Relaxed structures: Im-3m Ta(100) on Fm-3m BaS(100)

2 cells of Ta(100) on 1 of BaS(100), with [011] along [011]; the film is strained by −3.0% and −3.0% in the plane and +4.3% along its normal. The learned potential PET-MAD placed the film on the substrate, for up to three pairs of terminations. DFT then relaxed up to 6 Å on each side of the interface, with the rest of the substrate held and the rest of the film rigid, and the same atoms of each slab alone.

The interface (Ba6S6Ta14), relaxed in r2SCAN+rVV10:
26
Lattice="4.517 0 0 0 4.517 0 0 0 43.2" pbc="T T F"
S 0.002 0.002 7.225
Ba 2.262 2.259 7.219
Ba 0.004 0.004 10.359
S 2.26 2.264 10.351
S 0 0 13.568
Ba 2.259 2.259 13.568
Ba 0 0 16.762
S 2.259 2.259 16.762
Ba 2.257 2.254 19.955
S 4.516 4.514 19.952
Ba 4.515 4.508 23.061
S 2.254 2.245 23.17
Ta 2.222 2.198 25.682
Ta 0.021 0.021 26.051
Ta 4.501 2.247 27.562
Ta 2.255 4.487 27.562
Ta 4.51 4.5 29.221
Ta 2.248 2.237 29.272
Ta 4.507 2.236 30.971
Ta 2.248 4.495 30.971
Ta 2.246 2.236 32.705
Ta 4.504 4.495 32.705
Ta 4.503 2.235 34.421
Ta 2.244 4.494 34.421
Ta 2.243 2.236 35.962
Ta 4.501 4.495 35.962

The strained slab of Im-3m Ta(100) alone (Ta14), relaxed in r2SCAN+rVV10:
14
Lattice="4.517 0 0 0 4.517 0 0 0 23.04" pbc="T T F"
Ta 2.253 2.234 6.467
Ta 4.511 4.492 6.467
Ta 4.512 2.233 8.072
Ta 2.253 4.492 8.072
Ta 2.253 2.233 9.761
Ta 4.512 4.492 9.761
Ta 4.512 2.233 11.518
Ta 2.253 4.492 11.518
Ta 2.251 2.233 13.252
Ta 4.51 4.491 13.252
Ta 4.508 2.232 14.967
Ta 2.249 4.49 14.967
Ta 2.248 2.233 16.509
Ta 4.506 4.491 16.509
